Relaxed point defects in MnGeN2 (Pna21)

Each is one defect in a periodic cell, named by the atoms that it adds and removes. Nearby atoms may have rearranged, and its site needn't be the most stable one. Unless it was free, the lattice is the bulk crystal's, which may come from another functional.

One interstitial Si atom (Ge16Mn16N32Si), relaxed in r2SCAN with the lattice free:
65
Lattice="-5.3574 -6.7092 -5.2057 -5.5097 6.8689 -5.2453 5.3989 6.7414 -5.2889" pbc="T T T"
Mn -3.176 4.322 -13.104
Mn -5.77 6.042 -13.144
Ge -3.11 7.632 -13.104
N -5.774 2.827 -11.296
N -3.081 7.52 -11.229
N -6.008 5.926 -11.067
N -3.307 4.459 -11.001
N -0.577 5.626 -10.971
Mn -5.015 0.999 -10.53
Mn -7.689 2.625 -10.465
Mn -2.299 2.644 -10.475
Ge -5.102 4.376 -10.511
Ge -2.351 5.967 -10.454
Mn -2.513 9.457 -10.522
N -5.247 4.292 -8.675
N 0.239 10.907 -8.737
N -7.835 -0.66 -8.602
N -2.192 -0.682 -8.607
N 0.361 4.116 -8.598
N -2.439 6.12 -8.598
N -4.648 0.889 -8.537
N -2.277 9.228 -8.453
N 0.641 1.059 -8.377
N -7.215 2.112 -8.41
N -2.094 2.433 -8.389
N 0.46 7.855 -8.424
Mn -3.032 -2.482 -7.864
Ge -2.953 0.842 -7.901
Si -6.725 3.733 -7.887
Mn -3.259 4.211 -7.935
Mn -0.429 5.968 -7.874
Mn -6.026 6.173 -7.868
Ge -3.177 7.677 -7.883
Ge 2.258 7.789 -7.899
Ge -0.494 9.391 -7.95
Mn -5.878 -0.916 -7.781
Ge -0.323 2.584 -7.826
Mn 2.105 4.801 -7.769
Ge -5.777 1.462 -7.178
N -6.096 3.207 -6.296
N -5.701 -4.085 -5.954
N -2.999 0.736 -6.035
N -0.325 2.726 -5.963
N -3.086 7.529 -6.015
N 2.351 7.53 -6.041
N -3.338 4.439 -5.833
N -0.609 5.813 -5.783
N -6.016 6.007 -5.766
N -3.181 -2.384 -5.73
N 2.108 4.482 -5.731
Ge -2.266 -0.796 -5.272
Mn 0.453 0.88 -5.262
Mn -2.346 2.602 -5.281
Ge -5.119 4.426 -5.3
Ge -2.389 5.962 -5.271
Ge 3.107 5.996 -5.26
Mn -4.868 -5.825 -5.181
Ge -4.965 -2.584 -5.168
Ge 0.337 4.301 -5.211
Mn -4.846 0.495 -5.094
N -2.414 -0.408 -3.456
N 0.343 4.094 -3.353
N 0.547 1.027 -3.17
N -2.18 2.542 -3.159
Ge -0.389 2.559 -2.617
